Relaxed crystal structures

PtCu4 (I4/m), relaxed in r2SCAN:
{"group": "I4/m", "cell": {"a": 5.769, "c": 3.697}, "sites": [["Pt", "2a", 0, 0, 0], ["Cu", "8h", 0.1964, 0.4038, 0]]}

PtAu4 (I4/m), relaxed in r2SCAN:
{"group": "I4/m", "cell": {"a": 6.429, "c": 4.117}, "sites": [["Pt", "2a", 0, 0, 0], ["Au", "8h", 0.2017, 0.3981, 0]]}

PtAg4 (I4/m), relaxed in r2SCAN:
{"group": "I4/m", "cell": {"a": 6.39, "c": 4.111}, "sites": [["Pt", "2a", 0, 0, 0], ["Ag", "8h", 0.2019, 0.3983, 0]]}

PtGa4 (Im-3m), relaxed in r2SCAN:
{"group": "Im-3m", "cell": {"a": 5.805}, "sites": [["Pt", "2a", 0, 0, 0], ["Ga", "8c", 0.25, 0.25, 0.25]]}

PtZn4 (Im-3m), relaxed in r2SCAN:
{"group": "Im-3m", "cell": {"a": 5.717}, "sites": [["Pt", "2a", 0, 0, 0], ["Zn", "8c", 0.25, 0.25, 0.25]]}

PtAu4 (R-3m), relaxed in r2SCAN:
{"group": "R-3m", "cell": {"a": 2.878, "c": 35.599}, "sites": [["Pt", "3a", 0, 0, 0], ["Au", "6c", 0, 0, 0.2007], ["Au", "6c", 0, 0, 0.3984]]}

PtAu4 (I4/mmm), relaxed in r2SCAN:
{"group": "I4/mmm", "cell": {"a": 2.918, "c": 20.012}, "sites": [["Pt", "2a", 0, 0, 0], ["Au", "4e", 0, 0, 0.1987], ["Au", "4e", 0, 0, 0.4032]]}

PtZn4 (Cm), relaxed in r2SCAN:
{"group": "Cm", "cell": {"a": 9.052, "b": 12.645, "c": 7.835, "beta": 125.01}, "sites": [["Pt", "2a", 0.654, 0, 0.654], ["Pt", "2a", -0.002, 0, 0.3701], ["Pt", "4b", 0.1574, 0.1729, -0.0001], ["Pt", "2a", 0.6111, 0, -0.0024], ["Zn", "2a", -0.0067, 0, 0.7802], ["Zn", "4b", 0.8899, 0.101, 0.0135], ["Zn", "2a", 0.3375, 0, 0.0239], ["Zn", "4b", 0.1679, 0.1722, 0.3547], ["Zn", "4b", 0.8047, 0.1822, 0.6426], ["Zn", "2a", 0.338, 0, 0.6053], ["Zn", "2a", 0.7067, 0, 0.372], ["Zn", "4b", 0.9479, 0.3143, 0.0078], ["Zn", "4b", 0.4561, 0.1321, 0.3572], ["Zn", "4b", 0.1186, 0.1464, 0.6468], ["Zn", "4b", 0.8032, 0.1705, 0.2639], ["Zn", "4b", 0.5429, 0.1673, 0.7457]]}

PtZn4 (P213), relaxed in r2SCAN:
{"group": "P2_13", "cell": {"a": 6.613}, "sites": [["Pt", "4a", 0.6963, 0.6963, 0.6963], ["Zn", "4a", 0.0507, 0.0507, 0.0507], ["Zn", "12b", 0.128, 0.1927, 0.4482]]}

PtZn4 (Cmcm), relaxed in r2SCAN:
{"group": "Cmcm", "cell": {"a": 3.739, "b": 19.476, "c": 3.838}, "sites": [["Pt", "4c", 0, 0.6502, 0.25], ["Zn", "4c", 0, 0.0486, 0.25], ["Zn", "4c", 0, 0.2499, 0.25], ["Zn", "4c", 0, 0.4485, 0.25], ["Zn", "4c", 0, 0.8502, 0.25]]}

PtZn4 (Cm), relaxed in r2SCAN:
{"group": "Cm", "cell": {"a": 5.122, "b": 17.139, "c": 5.041, "beta": 99.07}, "sites": [["Pt", "2a", 0, 0, 0], ["Pt", "4b", 0.1622, 0.3636, 0.6732], ["Zn", "2a", 0.4907, 0, 0.8467], ["Zn", "2a", 0.8378, 0, 0.4805], ["Zn", "4b", 0.1701, 0.1213, 0.766], ["Zn", "4b", 0.2928, 0.2317, 0.4238], ["Zn", "4b", 0.3271, 0.3702, 0.1974], ["Zn", "4b", 0.3414, 0.0791, 0.2957], ["Zn", "4b", 0.4742, 0.2472, 0.952]]}
